Relaxed structures: Fd-3m Si(111) on Pbcn AlTaO4(010)

5 cells of Si(111) on 3 of AlTaO4(010), with [1-21] along [10-1]; the film is strained by +3.5% and −3.8% in the plane and +0.2% along its normal. The learned potential PET-MAD placed the film on the substrate, for up to three pairs of terminations. DFT then relaxed up to 6 Å on each side of the interface, with the rest of the substrate held and the rest of the film rigid, and the same atoms of each slab alone.

The interface (Al24H5O96Si80Ta24), relaxed in r2SCAN+rVV10:
229
Lattice="4.4625 4.7488 0 -8.925 4.7488 0 0 0 61.44" pbc="T T F"
O -1.179 2.503 6.883
O -7.744 4.622 6.882
O -3.282 4.622 6.882
O 1.18 4.622 6.882
O -5.641 7.251 6.883
O -1.179 7.251 6.883
Al 0 1.188 7.244
Al -4.462 5.936 7.244
Al 0 5.936 7.244
Ta -6.694 3.562 8.065
Ta -2.231 3.562 8.065
Ta 2.231 3.562 8.065
O -3.498 2.085 8.424
O 0.964 2.085 8.424
O -5.427 5.04 8.425
O -0.965 5.04 8.425
O 3.498 5.04 8.425
O -3.498 6.834 8.424
O -1.238 2.721 9.803
O -7.687 4.404 9.803
O -3.224 4.404 9.803
O 1.238 4.404 9.803
O -5.701 7.47 9.803
O -1.238 7.47 9.803
Ta -0.001 1.187 10.104
Ta -4.463 5.936 10.104
Ta -0.001 5.936 10.104
Al -6.694 3.561 11.171
Al -2.232 3.561 11.171
Al 2.231 3.561 11.171
O -3.273 2.017 11.309
O 1.19 2.018 11.309
O -5.65 5.104 11.311
O -1.188 5.104 11.311
O 3.275 5.104 11.311
O -3.273 6.766 11.309
O -1.193 2.737 12.588
O -7.732 4.386 12.588
O -3.27 4.386 12.588
O 1.193 4.386 12.588
O -5.655 7.486 12.588
O -1.193 7.486 12.588
Al -2.231 1.187 12.676
Al -6.694 5.936 12.676
Al -2.231 5.936 12.676
Ta -4.463 3.562 13.84
Ta 0 3.562 13.84
Ta -4.463 8.31 13.84
O -3.242 1.987 14.054
O 1.221 1.987 14.054
O -5.683 5.136 14.054
O -1.221 5.136 14.054
O 3.242 5.136 14.054
O -3.242 6.736 14.054
O -1.01 2.762 15.467
O -7.915 4.362 15.467
O -3.452 4.362 15.467
O 1.01 4.362 15.467
O -5.473 7.51 15.467
O -1.01 7.51 15.467
Ta -2.231 1.187 15.681
Ta -6.694 5.936 15.681
Ta -2.231 5.936 15.681
Al -4.463 3.562 16.845
Al 0 3.562 16.845
Al -4.463 8.31 16.845
O -3.424 2.011 16.932
O 1.039 2.011 16.932
O -5.501 5.112 16.932
O -1.039 5.112 16.932
O 3.424 5.112 16.932
O -3.424 6.76 16.932
O -1.039 2.737 18.218
O -7.886 4.386 18.218
O -3.424 4.386 18.218
O 1.039 4.386 18.218
O -5.501 7.486 18.218
O -1.039 7.486 18.218
Al 0 1.187 18.305
Al -4.463 5.936 18.305
Al 0 5.936 18.305
Ta -6.694 3.562 19.469
Ta -2.231 3.562 19.469
Ta 2.231 3.562 19.469
O -3.452 1.987 19.683
O 1.01 1.987 19.683
O -5.473 5.136 19.683
O -1.01 5.136 19.683
O 3.452 5.136 19.683
O -3.452 6.736 19.683
O -1.221 2.762 21.097
O -7.704 4.362 21.097
O -3.242 4.362 21.097
O 1.221 4.362 21.097
O -5.683 7.51 21.097
O -1.221 7.51 21.097
Ta 0 1.187 21.311
Ta -4.463 5.936 21.311
Ta 0 5.936 21.311
Al -6.694 3.562 22.474
Al -2.231 3.562 22.474
Al 2.231 3.562 22.474
O -3.27 2.011 22.562
O 1.193 2.011 22.562
O -5.655 5.112 22.562
O -1.193 5.112 22.562
O 3.27 5.112 22.562
O -3.27 6.76 22.562
O -1.193 2.737 23.836
O 1.192 4.394 23.838
Al -2.231 1.19 23.934
O -7.725 4.384 23.853
O -3.282 4.378 23.879
Al -6.684 5.932 23.934
Al -2.241 5.938 23.934
O -5.653 7.483 23.852
O -1.191 7.493 23.883
Ta -0.01 3.579 25.042
Ta -4.448 3.529 25.137
Ta -4.47 8.33 25.1
O -3.224 1.988 25.301
O 1.189 2.027 25.279
O -1.217 5.12 25.279
O 3.222 5.131 25.317
O -5.71 5.13 25.364
O -3.211 6.718 25.359
O -7.968 4.438 26.732
O -5.472 7.509 26.712
O -0.999 2.751 26.766
O 0.883 4.45 26.783
O -0.828 7.353 26.849
O -3.44 4.296 26.867
Ta -2.235 5.896 26.934
Ta -6.735 5.989 26.925
Ta 2.25 5.916 26.984
Al -0.068 3.591 28.009
O -3.227 6.901 28.022
Al -4.598 3.663 28.145
O 3.345 4.97 28.072
O -5.646 5.134 28.056
Al -4.449 8.274 28.052
O 1.106 2.294 28.512
O -3.049 1.88 28.626
O -1.218 4.885 28.584
Si -2.652 1.417 30.258
Si 1.134 2.173 30.281
Si -1.55 5.052 30.326
Si -4.377 7.921 30.418
Si -5.118 3.958 30.476
Si -1.005 2.86 31.047
Si 2.466 3.936 31.061
Si -7.249 4.729 31.079
Si -3.703 5.717 31.076
Si -0.165 6.634 31.33
Si -1.027 2.852 33.448
Si 2.502 3.855 33.433
Si -7.259 4.809 33.437
Si -3.669 5.724 33.437
Si -0.141 6.626 33.625
Si -0.443 0.693 34.232
Si -3.114 3.555 34.248
Si -5.781 6.423 34.219
Si 0.438 4.461 34.288
Si -2.247 7.375 34.26
Si -0.45 0.711 36.603
Si -3.127 3.56 36.603
Si 0.443 4.51 36.603
Si -5.805 6.409 36.603
Si -2.235 7.359 36.603
Si -2.54 1.383 37.391
Si 1.03 2.333 37.391
Si -5.218 4.232 37.391
Si -1.648 5.182 37.391
Si -4.325 8.031 37.391
Si 1.038 2.294 39.744
Si -5.21 4.193 39.744
Si -1.64 5.143 39.744
Si 1.93 6.093 39.744
Si -4.317 7.992 39.744
Si -1.053 2.966 40.532
Si 2.517 3.916 40.532
Si -7.3 4.866 40.532
Si -3.73 5.815 40.532
Si -0.16 6.765 40.532
Si -1.045 2.927 42.886
Si 2.525 3.877 42.886
Si -7.292 4.826 42.886
Si -3.722 5.776 42.886
Si -0.152 6.726 42.886
Si -0.458 0.75 43.674
Si -3.135 3.599 43.674
Si 0.435 4.549 43.674
Si -5.813 6.449 43.674
Si -2.243 7.398 43.674
Si -0.45 0.711 46.027
Si -3.127 3.56 46.027
Si 0.443 4.51 46.027
Si -5.805 6.409 46.027
Si -2.235 7.359 46.027
Si -2.54 1.383 46.815
Si 1.03 2.333 46.815
Si -5.218 4.232 46.815
Si -1.648 5.182 46.815
Si -4.325 8.031 46.815
Si -2.55 1.405 49.162
Si 1.02 2.355 49.162
Si -5.227 4.255 49.162
Si -1.657 5.204 49.162
Si -4.335 8.054 49.162
Si -1.073 3.036 49.945
Si 2.497 3.985 49.945
Si -7.321 4.935 49.945
Si -3.75 5.885 49.945
Si -0.181 6.835 49.945
Si -1.08 3.039 52.294
Si 2.49 3.989 52.294
Si -7.327 4.938 52.294
Si -3.757 5.888 52.294
Si -0.187 6.838 52.294
Si -0.495 0.871 53.051
Si -3.172 3.72 53.051
Si 0.398 4.67 53.051
Si -5.85 6.569 53.051
Si -2.28 7.519 53.051
H -0.498 0.884 54.546
H -3.176 3.733 54.546
H 0.394 4.683 54.546
H -5.853 6.583 54.546
H -2.283 7.532 54.546

The strained slab of Fd-3m Si(111) alone (H5Si80), relaxed in r2SCAN+rVV10:
85
Lattice="4.4625 4.7488 0 -8.925 4.7488 0 0 0 38.4" pbc="T T F"
Si 1.065 2.138 7.178
Si -5.182 4.04 7.188
Si -1.611 4.989 7.182
Si 1.96 5.939 7.203
Si -4.289 7.838 7.19
Si -1.025 2.824 7.8
Si 2.541 3.768 7.799
Si -7.275 4.722 7.799
Si -3.703 5.67 7.799
Si -0.137 6.621 7.799
Si -1.046 2.889 10.175
Si 2.525 3.839 10.174
Si -7.293 4.788 10.174
Si -3.724 5.737 10.174
Si -0.154 6.687 10.174
Si -0.461 0.719 10.946
Si -3.14 3.567 10.946
Si 0.431 4.518 10.946
Si -5.817 6.418 10.946
Si -2.248 7.367 10.946
Si -0.465 0.714 13.307
Si -3.143 3.563 13.307
Si 0.427 4.513 13.307
Si -5.82 6.412 13.307
Si -2.25 7.362 13.307
Si -2.556 1.386 14.095
Si 1.014 2.336 14.095
Si -5.233 4.235 14.095
Si -1.663 5.185 14.095
Si -4.341 8.034 14.095
Si 1.022 2.296 16.448
Si -5.225 4.196 16.448
Si -1.655 5.146 16.448
Si 1.915 6.096 16.448
Si -4.333 7.995 16.448
Si -1.068 2.969 17.236
Si 2.502 3.919 17.236
Si -7.316 4.868 17.236
Si -3.746 5.818 17.236
Si -0.176 6.768 17.236
Si -1.06 2.93 19.59
Si 2.51 3.879 19.59
Si -7.308 4.829 19.59
Si -3.738 5.779 19.59
Si -0.168 6.729 19.59
Si -0.473 0.753 20.378
Si -3.151 3.602 20.378
Si 0.419 4.552 20.378
Si -5.828 6.451 20.378
Si -2.258 7.401 20.378
Si -0.465 0.714 22.732
Si -3.143 3.563 22.732
Si 0.427 4.513 22.732
Si -5.82 6.412 22.732
Si -2.25 7.362 22.732
Si -2.556 1.386 23.52
Si 1.014 2.336 23.52
Si -5.233 4.235 23.52
Si -1.663 5.185 23.52
Si -4.341 8.034 23.52
Si -2.565 1.408 25.866
Si 1.005 2.358 25.866
Si -5.243 4.257 25.866
Si -1.673 5.207 25.866
Si -4.35 8.056 25.866
Si -1.089 3.038 26.649
Si 2.481 3.988 26.649
Si -7.336 4.938 26.649
Si -3.766 5.888 26.649
Si -0.196 6.837 26.649
Si -1.095 3.042 28.998
Si 2.475 3.991 28.998
Si -7.343 4.941 28.998
Si -3.773 5.891 28.998
Si -0.203 6.841 28.998
Si -0.511 0.874 29.756
Si -3.188 3.723 29.756
Si 0.382 4.673 29.756
Si -5.866 6.572 29.756
Si -2.296 7.522 29.756
H -0.514 0.887 31.25
H -3.191 3.736 31.25
H 0.379 4.686 31.25
H -5.869 6.585 31.25
H -2.299 7.535 31.25
